Relaxed structures: I4/mcm Ir3Si(101) on R-3c IrF3(01-12)

2 cells of Ir3Si(101) on 2 of IrF3(01-12), with [010] along [01-1-1]; the film is strained by +2.6% and +2.2% in the plane and −2.2% along its normal. The learned potential PET-MAD placed the film on the substrate, for up to three pairs of terminations. DFT then relaxed up to 6 Å on each side of the interface, with the rest of the substrate held and the rest of the film rigid, and the same atoms of each slab alone.

The interface (72 F, 60 Ir and 12 Si atoms), relaxed in r2SCAN+rVV10:
144
Lattice="0 5.3411 0 -9.7763 0 0 0 0 48" pbc="T T F"
F -5.815 2.572 7.122
F -0.927 2.572 7.122
F -9.07 0.537 8.112
F -4.182 0.537 8.112
F -8.251 3.2 8.134
F -3.363 3.2 8.134
Ir -4.982 2.254 8.812
Ir -0.093 2.254 8.812
Ir -7.441 4.909 8.808
Ir -2.553 4.909 8.808
F -6.625 1.306 9.441
F -1.737 1.306 9.441
F -5.761 3.982 9.444
F -0.873 3.982 9.444
F -8.951 1.972 10.625
F -4.062 1.972 10.625
F -8.204 4.66 10.624
F -3.316 4.66 10.624
F -5.678 0.012 11.784
F -0.79 0.012 11.784
F -6.536 2.683 11.788
F -1.647 2.683 11.788
Ir -4.888 1.739 12.431
Ir 0 1.739 12.431
Ir -7.327 4.412 12.427
Ir -2.439 4.412 12.427
F -8.122 0.795 13.073
F -3.234 0.795 13.073
F -8.987 3.466 13.073
F -4.099 3.466 13.073
F -5.753 1.518 14.234
F -0.865 1.518 14.234
F -6.467 4.189 14.234
F -1.579 4.189 14.234
F -8.122 2.24 15.395
F -3.234 2.24 15.395
F -8.987 4.911 15.395
F -4.099 4.911 15.395
Ir -4.888 1.301 16.031
Ir 0 1.301 16.031
Ir -7.332 3.972 16.031
Ir -2.444 3.972 16.031
F -6.543 0.362 16.667
F -1.655 0.362 16.667
F -5.678 3.032 16.667
F -0.789 3.032 16.667
F -8.911 1.084 17.828
F -4.023 1.084 17.828
F -8.197 3.755 17.828
F -3.309 3.755 17.828
F -6.543 1.807 18.989
F -1.655 1.807 18.989
F -5.678 4.477 18.989
F -0.789 4.477 18.989
Ir -4.888 0.867 19.625
Ir 0 0.867 19.625
Ir -7.332 3.538 19.625
Ir -2.444 3.538 19.625
F -8.987 2.599 20.261
F -4.099 2.599 20.261
F -8.122 5.269 20.261
F -3.234 5.269 20.261
F -5.753 0.651 21.422
F -0.865 0.651 21.422
F -6.467 3.321 21.422
F -1.579 3.321 21.422
F -8.122 1.373 22.583
F -3.234 1.373 22.583
F -8.987 4.044 22.583
F -4.099 4.044 22.583
Ir -4.89 0.428 23.247
Ir 0 0.429 23.237
Ir -7.339 3.103 23.2
Ir -2.437 3.106 23.237
F -0.811 2.144 23.906
F -5.698 2.154 23.88
F -6.545 4.821 23.869
F -1.638 4.822 23.893
F -8.263 2.862 24.93
F -8.99 0.183 25.028
F -4.127 0.236 25.072
F -3.212 3.002 25.1
F -6.474 0.716 26.255
F -1.637 0.709 26.323
F -5.583 3.466 26.27
F -0.742 3.422 26.42
Ir -7.295 2.503 26.635
Ir -2.438 2.459 26.864
Ir -9.745 5.161 27.084
Ir -4.911 5.142 27.161
F -7.962 4.277 27.27
F -8.964 1.648 27.352
F -4.139 1.62 27.558
F -3.136 4.23 27.629
F -6.467 2.161 28.325
F -1.836 1.607 28.585
Ir -9.616 5.192 29.647
Ir -5.405 4.989 29.848
Ir -4.757 2.289 29.888
Si -7.605 4.064 30.091
Ir -2.7 4.22 30.113
Ir -7.441 1.525 30.248
Si -2.47 1.893 30.224
Ir -0.118 2.716 30.401
Ir -1.28 0.589 31.793
Ir -6.081 3.256 31.881
Si -4.035 4.53 32.013
Si -8.802 1.418 32.187
Ir -8.784 4.33 32.212
Ir -3.916 1.584 32.255
Ir -6.433 0.503 32.489
Ir -1.677 3.278 32.482
Ir -7.655 2.544 33.969
Ir -2.785 5.208 33.974
Ir -0.501 1.561 34.291
Si -5.388 1.694 34.331
Ir -5.378 4.189 34.344
Si -0.516 4.35 34.336
Ir -3.102 2.549 34.622
Ir -7.99 5.219 34.622
Ir -4.245 0.576 36.142
Ir -9.134 3.247 36.142
Si -1.955 1.443 36.442
Ir -6.819 1.616 36.402
Si -6.843 4.114 36.442
Ir -1.931 4.287 36.402
Ir -9.392 0.615 36.788
Ir -4.504 3.286 36.788
Ir -0.862 2.563 38.274
Ir -5.75 5.233 38.274
Ir -3.451 1.528 38.519
Ir -8.339 4.199 38.519
Si -8.352 1.693 38.72
Si -3.464 4.363 38.72
Ir -6.056 2.543 38.813
Ir -1.168 5.214 38.813
Ir -7.147 0.541 40.472
Ir -2.259 3.212 40.472
Ir -0.052 1.479 40.67
Ir -4.94 4.149 40.67
Ir -2.834 0.535 40.827
Si -4.939 1.679 40.769
Ir -7.722 3.206 40.827
Si -0.051 4.35 40.769

The strained slab of I4/mcm Ir3Si(101) alone (36 Ir and 12 Si atoms), relaxed in r2SCAN+rVV10:
48
Lattice="0 5.3411 0 -9.7763 0 0 0 0 24" pbc="T T F"
Ir -4.534 2.556 6.525
Ir -9.423 5.227 6.525
Si -2.42 1.403 6.611
Si -7.309 4.073 6.611
Ir -7.32 1.611 6.718
Ir -2.432 4.282 6.718
Ir -0.197 2.595 6.93
Ir -5.085 5.265 6.93
Ir -1.218 0.576 8.539
Ir -6.106 3.247 8.539
Si -8.733 1.45 8.707
Si -3.845 4.121 8.707
Ir -3.821 1.586 8.811
Ir -8.709 4.256 8.811
Ir -6.447 0.578 9.114
Ir -1.558 3.249 9.114
Ir -7.663 2.529 10.591
Ir -2.775 5.199 10.591
Ir -0.469 1.534 10.947
Si -5.354 1.691 10.945
Ir -5.357 4.204 10.947
Si -0.465 4.361 10.945
Ir -3.077 2.535 11.242
Ir -7.965 5.206 11.242
Ir -4.22 0.563 12.763
Ir -9.108 3.233 12.763
Ir -6.794 1.602 13.022
Ir -1.906 4.273 13.022
Si -1.929 1.43 13.062
Si -6.818 4.1 13.062
Ir -9.367 0.601 13.408
Ir -4.479 3.272 13.408
Ir -0.837 2.549 14.894
Ir -5.725 5.219 14.894
Ir -3.426 1.515 15.139
Ir -8.314 4.185 15.139
Si -8.327 1.679 15.341
Si -3.439 4.35 15.341
Ir -6.031 2.53 15.433
Ir -1.142 5.2 15.433
Ir -7.122 0.528 17.093
Ir -2.233 3.198 17.093
Ir -0.027 1.465 17.291
Ir -4.915 4.136 17.291
Ir -2.808 0.522 17.447
Si -4.914 1.665 17.389
Ir -7.697 3.192 17.447
Si -0.026 4.336 17.389
